Relaxed structures: P-3m1 SnSe2(0001) on C2/c BiO2(111)

4 cells of SnSe2(0001) on 1 of BiO2(111), with [1-100] along [1-10]; the film is strained by +2.4% and −2.7% in the plane and +0.3% along its normal. The learned potential PET-MAD placed the film on the substrate, for up to three pairs of terminations. DFT then relaxed up to 6 Å on each side of the interface, with the rest of the substrate held and the rest of the film rigid, and the same atoms of each slab alone.

The strained slab of P-3m1 SnSe2(0001) alone (32 Se and 16 Sn atoms), relaxed in r2SCAN+rVV10:
48
Lattice="6.6965 0 0 -0.3622 7.5821 0 0 0 35.84" pbc="T T F"
Se 2.905 1.385 7.024
Se 6.166 3.284 7.022
Se 2.726 5.178 7.023
Se 5.983 7.075 7.026
Sn 0.677 1.387 8.591
Sn 3.937 3.281 8.59
Sn 0.496 5.178 8.591
Sn 3.754 7.071 8.592
Se 5.141 1.386 10.167
Se 1.703 3.281 10.169
Se 4.961 5.173 10.17
Se 1.52 7.074 10.17
Se 0.632 1.262 13.241
Se 3.89 3.158 13.241
Se 0.451 5.053 13.241
Se 3.709 6.948 13.241
Sn 5.095 1.26 14.82
Sn 1.656 3.155 14.82
Sn 4.914 5.051 14.82
Sn 1.475 6.947 14.82
Se 2.863 1.254 16.398
Se 6.12 3.15 16.398
Se 2.682 5.045 16.398
Se 5.939 6.941 16.398
Se 0.632 1.262 19.48
Se 3.89 3.158 19.48
Se 0.451 5.053 19.48
Se 3.709 6.948 19.48
Sn 5.095 1.26 21.059
Sn 1.656 3.155 21.059
Sn 4.914 5.051 21.059
Sn 1.475 6.947 21.059
Se 2.863 1.254 22.637
Se 6.12 3.15 22.637
Se 2.682 5.045 22.637
Se 5.939 6.941 22.637
Se 0.645 1.277 25.672
Se 3.903 3.172 25.672
Se 0.464 5.068 25.672
Se 3.722 6.963 25.672
Sn 5.114 1.28 27.249
Sn 1.675 3.176 27.249
Sn 4.933 5.071 27.249
Sn 1.494 6.967 27.249
Se 2.882 1.281 28.818
Se 6.14 3.177 28.818
Se 2.701 5.072 28.818
Se 5.958 6.968 28.818
